Relaxed surfaces of MgSi23 (Pm-3n)

Miller indices refer to the conventional cell with roughly a = 10.2 Å. A slab's termination, or an adsorbate's site, needn't be the most stable one. Unless it was free, the lattice is the bulk crystal's, which may come from another functional.

A (111) slab (4 Mg and 92 Si atoms), relaxed in r2SCAN with the first 39 atoms held:
96
Lattice="14.4151 0 0 7.2076 12.4839 0 0 0 26.6651" pbc="T T F"
Si 2.637 1.523 11.467
Si 11.778 1.523 11.467
Si 13.572 3.049 11.513
Si 7.208 9.439 11.467
Si 19.404 10.229 11.513
Si 10.27 11.69 11.513
Si 12.613 5.202 11.861
Si 18.019 8.323 11.861
Si 12.613 11.444 11.861
Si 6.364 1.112 12.209
Si 10.27 4.955 12.209
Si 4.989 6.416 12.209
Si 4.57 2.639 12.256
Si 9.845 2.639 12.256
Si 7.208 7.207 12.256
Si 15.259 2.075 12.891
Si 8.583 10.716 12.891
Si 19.404 12.177 12.891
Si 14.415 8.323 13.045
Mg 7.208 4.161 13.333
Si 0 0 13.62
Si 13.572 6.247 13.775
Si 16.634 8.63 13.775
Si 13.04 10.091 13.775
Si 7.208 1.116 14.409
Si 4.57 5.684 14.409
Si 9.845 5.684 14.409
Si 9.427 1.906 14.456
Si 4.145 3.367 14.456
Si 8.051 7.211 14.456
Si 10.811 0 14.804
Si 1.802 3.121 14.804
Si 9.009 9.363 14.804
Si 15.259 5.273 15.152
Si 11.778 6.8 15.198
Si 17.053 6.8 15.198
Si 11.353 9.117 15.152
Si 16.634 10.578 15.152
Si 14.415 11.368 15.198
Si 0 0 7.48
Mg 14.415 8.323 7.781
Si 2.167 0.409 8.068
Si 12.977 1.672 8.068
Si 6.479 10.403 8.068
Si 14.327 5.494 8.332
Si 16.909 9.66 8.332
Si 12.01 9.813 8.332
Si 8.953 0.897 9.013
Si 3.508 4.282 9.013
Si 9.162 7.305 9.013
Si 14.311 3.229 9.187
Si 18.878 10.779 9.187
Si 10.056 10.96 9.187
Si 11.276 0.658 9.292
Si 2.139 2.389 9.292
Si 16.374 5.84 9.341
Si 11.286 7.867 9.341
Si 8.207 9.437 9.292
Si 15.585 11.261 9.341
Si 13.068 6.546 10.016
Si 16.627 8.044 10.016
Si 13.55 10.378 10.016
Mg 0 0 10.091
Si 7.208 4.161 10.64
Si 14.415 8.323 10.737
Si 8.059 2.03 10.842
Si 4.936 4.489 10.842
Si 8.627 5.964 10.842
Si 5.781 2.345 15.83
Si 9.494 3.834 15.83
Si 6.348 6.305 15.83
Si 0 0 15.96
Si 7.208 4.161 16.006
Mg 14.415 8.323 16.547
Si 12.204 0.271 16.694
Si 1.341 1.779 16.694
Si 8.078 10.433 16.694
Si 3.142 0.486 17.426
Si 12.423 2.477 17.426
Si 14.466 5.13 17.413
Si 12.228 5.949 17.375
Si 17.564 7.616 17.375
Si 6.058 9.52 17.426
Si 11.625 9.875 17.413
Si 17.155 9.963 17.413
Si 13.453 11.403 17.375
Si 5.3 1.059 17.713
Si 10.848 4.06 17.713
Si 5.475 7.364 17.713
Si 14.48 2.954 18.259
Si 9.733 10.951 18.259
Si 19.032 11.063 18.259
Si 15.826 6.639 18.567
Si 12.252 7.943 18.567
Si 15.168 10.386 18.567
Si 14.415 8.323 19.178

A (211) slab (6 Mg and 138 Si atoms), relaxed in r2SCAN with the first 48 atoms held:
144
Lattice="14.4151 0 0 0 17.6549 0 0 0 26.3169" pbc="T T F"
Si 10.27 7.704 11.321
Si 4.145 16.532 11.321
Si 13.572 1.819 11.639
Si 0 4.019 11.643
Si 12.613 7.356 11.567
Si 0.843 10.647 11.639
Si 0 12.847 11.643
Si 1.802 16.184 11.567
Si 4.57 1.077 12.05
Si 9.845 1.077 12.05
Si 4.57 9.904 12.05
Si 9.845 9.904 12.05
Si 8.583 6.327 12.295
Si 5.832 15.154 12.295
Si 2.219 4.066 12.433
Si 12.196 12.893 12.433
Si 0.843 0.442 12.613
Si 8.051 2.5 12.602
Si 13.572 9.269 12.613
Si 6.364 11.328 12.602
Si 4.989 7.704 12.782
Si 9.427 16.532 12.782
Si 13.04 5.443 12.92
Si 1.376 14.27 12.92
Si 2.637 1.866 13.166
Si 11.778 1.866 13.166
Si 2.637 10.693 13.166
Si 11.778 10.693 13.166
Si 6.364 1.123 13.576
Si 9.009 4.414 13.648
Si 7.208 7.751 13.572
Si 8.051 9.951 13.576
Si 5.406 13.241 13.648
Si 7.208 16.578 13.572
Si 11.353 4.066 13.894
Si 3.062 12.893 13.894
Si 2.219 5.443 14.381
Si 12.196 14.27 14.381
Mg 0 2.942 14.688
Si 0 6.173 14.688
Si 3.604 7.356 14.688
Si 0 8.54 14.688
Mg 0 11.77 14.688
Si 0 15 14.688
Si 10.811 16.184 14.688
Si 0 17.367 14.688
Si 12.196 0.442 14.996
Si 2.219 9.269 14.996
Si 8.873 4.288 7.047
Si 5.542 13.115 7.047
Si 6.343 7.523 7.292
Si 8.072 16.35 7.292
Si 11.061 4.59 7.724
Si 3.354 13.418 7.724
Si 7.346 0.834 7.809
Si 7.069 9.661 7.809
Si 8.094 6.202 8.321
Si 11.781 6.632 8.268
Si 6.321 15.029 8.321
Si 2.634 15.459 8.268
Si 0.876 8.366 8.433
Si 13.539 17.193 8.433
Si 12.846 3.496 8.534
Si 2.307 4.544 8.46
Si 1.569 12.324 8.534
Si 12.108 13.371 8.46
Si 5.271 1.024 8.633
Si 2.495 6.824 8.631
Si 9.144 9.851 8.633
Si 11.92 15.651 8.631
Si 8.666 2.566 8.684
Si 5.749 11.393 8.684
Si 4.615 7.742 8.914
Si 9.8 16.569 8.914
Si 9.87 7.686 8.974
Si 4.545 16.514 8.974
Si 0.155 4.81 9.405
Si 14.26 13.637 9.405
Si 12.615 1.391 9.515
Si 13.707 7.007 9.474
Si 1.8 10.218 9.515
Si 0.708 15.834 9.474
Si 10.261 1.111 9.707
Si 4.154 9.938 9.707
Mg 7.192 8.218 10.027
Mg 7.223 17.045 10.027
Si 5.019 2.593 10.324
Si 9.396 11.421 10.324
Si 7.27 3.218 10.493
Si 3.554 4.467 10.479
Si 7.26 5.544 10.498
Si 7.145 12.046 10.493
Si 10.862 13.294 10.479
Si 7.155 14.372 10.498
Si 5.033 6.33 10.829
Si 9.382 15.157 10.829
Si 3.088 1.927 15.522
Si 11.327 10.755 15.522
Si 5.412 1.478 15.723
Si 7.336 6.909 15.74
Si 9.003 10.305 15.723
Si 7.079 15.736 15.74
Si 8.125 4.7 15.82
Si 6.29 13.527 15.82
Si 11.734 4.063 16.237
Si 2.681 12.891 16.237
Si 1.409 0.506 16.423
Si 2.709 4.14 16.426
Si 5.109 6.907 16.406
Si 13.006 9.333 16.423
Si 11.706 12.967 16.426
Si 9.306 15.735 16.406
Si 6.459 3.307 16.773
Si 13.607 5.425 16.79
Si 7.956 12.134 16.773
Si 0.808 14.252 16.79
Si 12.218 1.859 16.861
Si 2.197 10.686 16.861
Si 8.566 8.398 17.098
Si 5.849 17.226 17.098
Si 0.068 2.215 17.259
Si 14.347 11.043 17.259
Si 10.351 6.962 17.444
Si 4.065 15.789 17.444
Si 9.834 4.697 17.452
Si 12.503 7.363 17.549
Si 4.581 13.525 17.452
Si 1.912 16.19 17.549
Si 4.759 4.83 17.565
Si 9.657 13.658 17.565
Si 9.057 0.032 17.733
Si 5.358 8.859 17.733
Si 0.888 4.251 17.977
Si 13.527 13.079 17.977
Si 10.474 1.64 18.399
Si 7.826 2.137 18.379
Si 3.941 10.467 18.399
Si 6.589 10.964 18.379
Si 7.057 0.005 19.124
Si 7.358 8.833 19.124
Mg 5.79 6.62 19.215
Mg 8.625 15.448 19.215
Si 9.45 3.438 19.489
Si 4.965 12.265 19.489

A (210) slab (6 Mg and 138 Si atoms), relaxed in r2SCAN with the first 55 atoms held:
144
Lattice="10.193 0 0 0 22.7923 0 0 0 27.9954" pbc="T T F"
Si 3.904 21.917 11.412
Si 6.289 21.917 11.412
Si 1.865 7.06 11.718
Si 8.328 7.06 11.718
Si 3.138 5.092 11.951
Si 7.055 5.092 11.951
Si 0 13.675 12.024
Si 0 17.897 12.103
Si 1.193 1.752 12.288
Si 9 1.752 12.288
Si 3.232 8.894 12.33
Si 6.961 8.894 12.33
Si 1.958 12.463 12.63
Si 8.235 12.463 12.63
Si 5.097 14.736 12.827
Si 1.865 19.068 12.941
Si 8.328 19.068 12.941
Si 2.548 0 13.164
Si 7.645 0 13.164
Si 5.097 5.698 13.164
Si 0 7.029 13.158
Mg 5.097 11.396 13.164
Si 0 15.764 13.169
Si 5.097 17.094 13.164
Si 1.865 3.724 13.386
Si 8.328 3.724 13.386
Si 5.097 8.056 13.5
Si 1.958 10.329 13.697
Si 8.235 10.329 13.697
Si 3.232 13.898 13.998
Si 6.961 13.898 13.998
Si 1.193 21.041 14.039
Si 9 21.041 14.039
Si 0 4.895 14.225
Si 0 9.117 14.303
Si 3.138 17.7 14.376
Si 7.055 17.7 14.376
Si 1.865 15.732 14.609
Si 8.328 15.732 14.609
Si 3.904 0.876 14.915
Si 6.289 0.876 14.915
Si 3.232 3.113 15.22
Si 6.961 3.113 15.22
Si 5.097 4.553 15.252
Mg 0 18.234 15.443
Si 5.097 9.123 15.634
Si 3.232 10.562 15.666
Si 6.961 10.562 15.666
Si 3.904 12.8 15.971
Si 6.289 12.8 15.971
Si 1.865 20.736 16.277
Si 8.328 20.736 16.277
Si 3.138 18.767 16.51
Si 7.055 18.767 16.51
Si 0 4.558 16.583
Si 3.368 14.085 7.082
Mg 5.917 19.369 7.147
Si 3.476 18.303 7.554
Si 2.498 16.155 7.745
Si 9.91 22.47 7.808
Si 9.047 11.063 7.87
Si 7.871 21.237 7.92
Si 9.944 4.189 7.985
Si 8.009 5.515 8.103
Si 7.187 15.036 8.189
Si 5.074 1.066 8.427
Si 1.087 10.895 8.368
Si 7.232 17.292 8.388
Si 10.112 1.911 8.62
Si 2.479 9.143 8.556
Si 1.585 21.568 8.551
Si 1.582 5.278 8.676
Si 4.913 14.883 8.698
Si 0.449 16.177 8.707
Si 2.031 12.991 8.75
Si 8.401 13.113 8.862
Si 8.021 9.434 9.007
Si 4.967 17.205 9.076
Si 2.068 19.385 9.118
Si 5.097 3.113 9.245
Si 8.324 19.257 9.214
Si 6.956 0.102 9.381
Si 3.171 0.203 9.444
Si 8.959 7.334 9.401
Si 1.17 7.421 9.478
Si 0.172 14.093 9.69
Si 7.119 4.058 9.794
Si 0.153 18.195 9.76
Si 3.072 3.981 9.865
Si 1.823 1.994 10.016
Si 8.269 1.968 10.051
Si 3.846 9.988 10.317
Si 6.249 10.072 10.392
Si 3.234 12.253 10.644
Si 6.979 12.322 10.616
Mg 9.796 4.852 10.665
Si 5.081 13.7 10.729
Si 5.073 18.278 11.145
Si 3.228 19.69 11.141
Si 6.968 19.662 11.119
Si 0.116 8.699 16.618
Si 1.197 15.374 16.87
Si 8.995 15.358 16.855
Si 3.21 22.544 16.873
Si 6.945 22.526 16.857
Si 1.946 3.341 17.213
Si 8.227 3.36 17.216
Mg 5.103 2.078 17.37
Si 5.179 5.566 17.431
Si 8.464 9.847 17.359
Si 1.834 10.061 17.491
Si 5.185 7.914 17.635
Si 5.094 19.347 17.733
Si 10.177 20.932 17.724
Si 0.013 6.612 17.779
Si 2.499 13.583 17.755
Si 7.644 13.612 17.777
Si 8.238 17.31 17.926
Si 1.881 17.359 17.936
Si 10.142 18.623 18.139
Si 5.088 21.706 18.073
Si 1.825 1.151 18.211
Si 8.21 1.201 18.195
Si 3.017 8.269 18.352
Si 9.118 11.881 18.435
Si 3.244 4.792 18.564
Si 7.033 4.738 18.745
Si 7.157 8.498 18.816
Si 1.249 11.871 18.871
Si 4.127 14.719 19.03
Si 10.111 0.05 19.205
Si 1.875 6.581 19.319
Si 8.351 6.571 19.309
Si 6.425 16.68 19.32
Si 3.626 16.883 19.389
Si 6.336 14.399 19.609
Si 3.632 1.235 19.764
Si 6.463 1.545 19.866
Si 8.433 10.152 19.886
Si 4.428 3.344 19.983
Si 5.169 18.481 20.013
Si 5.179 22.394 20.37
Mg 10.095 8.039 20.474
Si 6.534 3.681 20.859

A (100) slab (2 Mg and 46 Si atoms), relaxed in r2SCAN with the first 19 atoms held:
48
Lattice="10.193 0 0 0 10.193 0 0 0 24.513" pbc="T T F"
Si 1.865 1.865 10.392
Si 8.328 1.865 10.392
Si 1.865 8.328 10.392
Si 8.328 8.328 10.392
Si 0 3.138 11.064
Si 0 7.055 11.064
Mg 0 0 12.257
Si 3.138 1.193 12.257
Si 7.055 1.193 12.257
Si 5.097 2.548 12.257
Si 5.097 7.645 12.257
Si 3.138 9 12.257
Si 7.055 9 12.257
Si 0 3.138 13.449
Si 0 7.055 13.449
Si 1.865 1.865 14.121
Si 8.328 1.865 14.121
Si 1.865 8.328 14.121
Si 8.328 8.328 14.121
Mg 5.097 5.097 7.855
Si 3.276 3.126 8.94
Si 6.917 3.126 8.94
Si 3.276 7.067 8.94
Si 6.917 7.067 8.94
Si 2.213 5.097 9.181
Si 7.98 5.097 9.181
Si 1.096 0 9.413
Si 9.097 0 9.413
Si 0 5.097 9.838
Si 5.097 3.84 10.286
Si 5.097 6.353 10.286
Si 5.097 3.915 14.184
Si 5.097 6.278 14.184
Si 0 5.097 14.81
Si 1.188 0 15.428
Si 9.005 0 15.428
Si 3.229 3.251 15.441
Si 6.964 3.251 15.441
Si 3.229 6.942 15.441
Si 6.964 6.942 15.441
Si 1.941 5.097 16.187
Si 8.252 5.097 16.187
Si 3.944 1.419 16.761
Si 6.249 1.419 16.761
Si 3.944 8.774 16.761
Si 6.249 8.774 16.761
Si 2.313 0 17.603
Si 7.88 0 17.603

A (110) slab (4 Mg and 92 Si atoms), relaxed in r2SCAN with the first 36 atoms held:
96
Lattice="10.193 0 0 0 14.4151 0 0 0 28.318" pbc="T T F"
Mg 5.097 0 12.149
Si 3.232 2.637 12.149
Si 6.961 2.637 12.149
Si 1.865 4.57 12.149
Si 8.328 4.57 12.149
Mg 0 7.208 12.149
Si 1.865 9.845 12.149
Si 8.328 9.845 12.149
Si 3.232 11.778 12.149
Si 6.961 11.778 12.149
Si 3.138 8.051 12.992
Si 7.055 8.051 12.992
Si 1.958 13.572 12.992
Si 8.235 13.572 12.992
Si 0 10.27 13.524
Si 5.097 11.353 13.524
Si 5.097 9.009 13.95
Si 0 12.613 13.95
Si 3.904 2.219 14.368
Si 6.289 2.219 14.368
Si 1.193 4.989 14.368
Si 9 4.989 14.368
Si 3.232 0 14.786
Si 6.961 0 14.786
Si 1.865 7.208 14.786
Si 8.328 7.208 14.786
Si 0 8.583 15.211
Si 5.097 13.04 15.211
Si 2.548 3.604 15.752
Si 7.645 3.604 15.752
Si 5.097 8.583 16.294
Si 0 13.04 16.294
Si 1.865 0 16.719
Si 8.328 0 16.719
Si 3.232 7.208 16.719
Si 6.961 7.208 16.719
Si 3.949 9.394 7.274
Si 6.244 9.394 7.274
Si 1.148 12.228 7.274
Si 9.045 12.228 7.274
Si 0 1.731 7.827
Si 5.097 5.477 7.827
Si 3.661 7.277 7.961
Si 6.532 7.277 7.961
Si 1.435 14.346 7.961
Si 8.758 14.346 7.961
Si 2.548 10.811 8.497
Si 7.645 10.811 8.497
Si 1.918 7.253 9.497
Si 8.275 7.253 9.497
Si 3.179 14.37 9.497
Si 7.014 14.37 9.497
Si 5.097 1.2 9.638
Si 0 6.008 9.638
Si 1.195 9.45 9.902
Si 8.998 9.45 9.902
Si 3.901 12.173 9.902
Si 6.292 12.173 9.902
Si 0 1.762 10.254
Si 5.097 5.446 10.254
Si 5.097 3.147 10.852
Si 0 4.061 10.852
Si 1.932 0.842 11.296
Si 8.261 0.842 11.296
Si 3.165 6.365 11.296
Si 7.029 6.365 11.296
Si 1.196 2.217 17.145
Si 8.997 2.217 17.145
Si 3.901 4.99 17.145
Si 6.292 4.99 17.145
Si 0 9.002 17.552
Si 5.097 12.621 17.552
Si 5.097 10.296 17.966
Si 0 11.327 17.966
Si 1.973 8.095 18.485
Si 8.22 8.095 18.485
Si 3.124 13.528 18.485
Si 7.069 13.528 18.485
Si 1.915 2.609 19.378
Si 8.278 2.609 19.378
Si 3.182 4.598 19.378
Si 7.011 4.598 19.378
Si 3.214 9.861 19.371
Si 6.98 9.861 19.371
Si 1.883 11.761 19.371
Si 8.31 11.761 19.371
Si 3.037 0.714 20.2
Si 7.156 0.714 20.2
Si 2.059 6.494 20.2
Si 8.134 6.494 20.2
Si 5.097 1.648 20.337
Si 0 5.559 20.337
Si 0 3.3 20.459
Si 5.097 3.908 20.459
Mg 5.097 8.95 20.87
Mg 0 12.673 20.87

A (310) slab (8 Mg and 184 Si atoms), relaxed in r2SCAN with the first 83 atoms held:
192
Lattice="10.193 0 0 0 32.2332 0 0 0 28.1501" pbc="T T F"
Si 3.232 1.179 11.379
Si 6.961 1.179 11.379
Si 1.865 17.296 11.379
Si 8.328 17.296 11.379
Si 1.193 22.809 11.507
Si 9 22.809 11.507
Si 5.097 2.6 11.614
Si 3.138 26.164 11.646
Si 7.055 26.164 11.646
Si 3.232 12.029 11.694
Si 6.961 12.029 11.694
Si 1.865 28.146 11.694
Si 8.328 28.146 11.694
Si 2.548 20.952 12.126
Si 7.645 20.952 12.126
Si 5.097 7.07 12.638
Si 1.865 13.758 12.558
Si 8.328 13.758 12.558
Si 3.138 15.739 12.606
Si 7.055 15.739 12.606
Si 3.232 29.874 12.558
Si 6.961 29.874 12.558
Si 1.193 19.094 12.745
Si 9 19.094 12.745
Si 0 2.417 12.932
Si 3.232 8.491 12.873
Si 6.961 8.491 12.873
Si 1.865 24.607 12.873
Si 8.328 24.607 12.873
Si 5.097 26.592 12.932
Si 0 27.911 13.114
Si 1.958 1.132 13.36
Si 8.235 1.132 13.36
Si 3.904 10.662 13.491
Si 6.289 10.662 13.491
Si 0 6.586 13.607
Si 5.097 28.879 13.598
Mg 5.097 0 13.738
Mg 0 16.117 13.738
Si 5.097 3.354 13.877
Si 0 25.647 13.869
Si 3.904 21.571 13.984
Si 6.289 21.571 13.984
Si 1.958 31.102 14.115
Si 8.235 31.102 14.115
Si 0 4.323 14.361
Si 5.097 5.641 14.544
Si 0 29.816 14.544
Si 1.865 7.626 14.602
Si 8.328 7.626 14.602
Si 3.232 23.743 14.602
Si 6.961 23.743 14.602
Si 1.193 13.139 14.73
Si 9 13.139 14.73
Si 5.097 25.163 14.837
Si 3.232 2.359 14.917
Si 6.961 2.359 14.917
Si 3.138 16.494 14.869
Si 7.055 16.494 14.869
Si 1.865 18.476 14.917
Si 8.328 18.476 14.917
Si 2.548 11.282 15.349
Si 7.645 11.282 15.349
Si 1.865 4.088 15.782
Si 8.328 4.088 15.782
Si 3.138 6.069 15.829
Si 7.055 6.069 15.829
Si 3.232 20.204 15.782
Si 6.961 20.204 15.782
Si 5.097 29.633 15.862
Si 1.193 9.424 15.969
Si 9 9.424 15.969
Si 1.865 14.937 16.097
Si 8.328 14.937 16.097
Si 3.232 31.054 16.097
Si 6.961 31.054 16.097
Si 5.097 16.922 16.155
Si 0 24.981 16.155
Si 0 18.241 16.338
Si 1.958 23.695 16.584
Si 8.235 23.695 16.584
Si 3.904 0.992 16.715
Si 6.289 0.992 16.715
Si 5.097 22.612 6.89
Si 3.915 8.746 7.592
Si 6.278 8.746 7.592
Si 0 25.681 7.564
Mg 0 2.228 7.744
Si 0 23.367 7.756
Si 3.197 3.485 8.277
Si 6.996 3.485 8.277
Si 5.097 12.448 8.353
Si 1.743 26.855 8.423
Si 8.45 26.855 8.423
Si 3.525 10.763 8.585
Si 6.668 10.763 8.585
Si 5.097 24.299 8.608
Si 3.795 22.059 8.831
Si 6.398 22.059 8.831
Si 2.661 30.589 8.779
Si 7.533 30.589 8.779
Si 2.073 5.325 8.932
Si 8.12 5.325 8.932
Si 1.129 0.017 9.006
Si 9.065 0.017 9.006
Si 3.172 7.319 9.297
Si 7.021 7.319 9.297
Si 1.849 23.315 9.269
Si 8.344 23.315 9.269
Si 0 12.134 9.387
Si 3.133 25.314 9.446
Si 7.06 25.314 9.446
Si 3.077 18.166 9.514
Si 7.116 18.166 9.514
Si 1.212 28.856 9.511
Si 8.981 28.856 9.511
Si 1.918 2.125 9.701
Si 8.276 2.125 9.701
Si 5.097 4.024 9.661
Si 0 5.345 9.993
Si 5.097 17.258 10.041
Mg 5.097 9.183 10.194
Si 1.825 10.851 10.187
Si 8.369 10.851 10.187
Mg 0 25.243 10.181
Si 3.908 20.223 10.324
Si 6.285 20.223 10.324
Si 5.097 6.32 10.368
Si 5.097 13.035 10.65
Si 0 3.098 10.679
Si 3.899 31.234 10.728
Si 6.294 31.234 10.728
Si 1.939 8.566 10.885
Si 8.255 8.566 10.885
Si 0 16.05 11.028
Si 0 13.75 11.14
Si 0 7.286 11.342
Si 5.097 15.315 11.379
Si 5.097 19.217 16.828
Si 0 29.18 16.814
Si 0 15.961 17.101
Si 5.097 25.885 17.115
Mg 0 5.892 17.172
Si 3.909 11.947 17.181
Si 6.284 11.947 17.181
Si 1.844 21.4 17.27
Si 8.349 21.4 17.27
Mg 5.097 23.057 17.269
Si 0 26.916 17.508
Si 3.226 14.113 17.824
Si 6.967 14.113 17.824
Si 5.097 28.191 17.791
Si 1.904 30.134 17.8
Si 8.29 30.134 17.8
Si 0 20.076 17.859
Si 1.227 3.468 18.015
Si 8.966 3.468 18.015
Si 5.097 15.504 17.972
Si 3.079 6.865 18.074
Si 7.114 6.865 18.074
Si 1.875 8.886 18.151
Si 8.318 8.886 18.151
Si 3.186 24.894 18.197
Si 7.007 24.894 18.197
Si 2.092 26.899 18.526
Si 8.101 26.899 18.526
Si 2.568 1.633 18.562
Si 7.625 1.633 18.562
Si 1.122 32.166 18.566
Si 9.071 32.166 18.566
Si 5.097 7.701 18.823
Si 3.554 21.431 18.881
Si 6.639 21.431 18.881
Si 3.259 10.576 18.969
Si 6.934 10.576 18.969
Si 3.209 28.726 19.133
Si 6.984 28.726 19.133
Si 0 14.755 19.156
Si 5.097 19.694 19.158
Si 1.901 5.3 19.345
Si 8.292 5.3 19.345
Si 0 8.767 19.553
Si 0 6.451 19.803
Si 2.124 14.152 19.939
Si 8.069 14.152 19.939
Si 3.911 23.446 19.896
Si 6.282 23.446 19.896
Si 5.097 9.579 20.034
Si 1.676 11.897 20.083
Si 8.518 11.897 20.083
Mg 5.097 15.089 20.476
Si 0 10.664 21.001

A (100) slab (4 Mg and 92 Si atoms), relaxed in r2SCAN:
96
Lattice="10.193 0 0 0 20.3861 0 0 0 24.513" pbc="T T F"
Si 0 12.783 7.124
Si 0 17.796 7.124
Si 1.728 14.177 7.66
Si 8.465 14.177 7.66
Mg 5.097 15.29 7.729
Si 1.728 16.402 7.66
Si 8.465 16.402 7.66
Si 5.097 12.092 8.081
Si 5.097 18.487 8.081
Si 5.097 2.002 9.046
Si 3.202 3.202 8.968
Si 6.991 3.202 8.968
Si 3.202 6.991 8.968
Si 6.991 6.991 8.968
Si 5.097 8.191 9.046
Si 0 11.542 9.142
Si 3.37 13.36 9.098
Si 6.823 13.36 9.098
Si 3.37 17.219 9.098
Si 6.823 17.219 9.098
Si 0 19.037 9.142
Si 0 0.881 9.652
Si 0 9.312 9.652
Si 5.097 10.405 9.769
Si 5.097 20.174 9.769
Si 3.885 5.097 10.155
Si 6.308 5.097 10.155
Si 1.924 1.888 10.38
Si 8.269 1.888 10.38
Si 1.924 8.305 10.38
Si 8.269 8.305 10.38
Si 1.884 12.102 10.425
Si 8.309 12.102 10.425
Si 3.913 15.29 10.395
Si 6.28 15.29 10.395
Si 1.884 18.477 10.425
Si 8.309 18.477 10.425
Si 3.139 10.217 11.076
Si 7.054 10.217 11.076
Si 3.139 20.363 11.076
Si 7.054 20.363 11.076
Si 1.195 3.168 12.222
Si 8.998 3.168 12.222
Si 2.55 5.097 12.165
Si 7.644 5.097 12.165
Si 1.195 7.025 12.222
Si 8.998 7.025 12.222
Mg 0 0 12.257
Mg 0 10.193 12.257
Si 1.195 13.361 12.291
Si 8.998 13.361 12.291
Si 2.55 15.29 12.348
Si 7.644 15.29 12.348
Si 1.195 17.218 12.291
Si 8.998 17.218 12.291
Si 3.139 0.024 13.437
Si 7.054 0.024 13.437
Si 3.139 10.17 13.437
Si 7.054 10.17 13.437
Si 1.884 1.909 14.088
Si 8.309 1.909 14.088
Si 3.913 5.097 14.118
Si 6.28 5.097 14.118
Si 1.884 8.284 14.088
Si 8.309 8.284 14.088
Si 1.924 12.081 14.133
Si 8.269 12.081 14.133
Si 1.924 18.498 14.133
Si 8.269 18.498 14.133
Si 3.885 15.29 14.358
Si 6.308 15.29 14.358
Si 5.097 0.212 14.744
Si 5.097 9.981 14.744
Si 0 11.074 14.861
Si 0 19.505 14.861
Si 0 1.349 15.371
Si 3.37 3.167 15.415
Si 6.823 3.167 15.415
Si 3.37 7.026 15.415
Si 6.823 7.026 15.415
Si 0 8.844 15.371
Si 5.097 12.196 15.467
Si 3.202 13.395 15.545
Si 6.991 13.395 15.545
Si 3.202 17.184 15.545
Si 6.991 17.184 15.545
Si 5.097 18.384 15.467
Si 5.097 1.899 16.432
Si 5.097 8.294 16.432
Mg 5.097 5.097 16.784
Si 1.728 3.984 16.853
Si 8.465 3.984 16.853
Si 1.728 6.209 16.853
Si 8.465 6.209 16.853
Si 0 2.59 17.389
Si 0 7.603 17.389
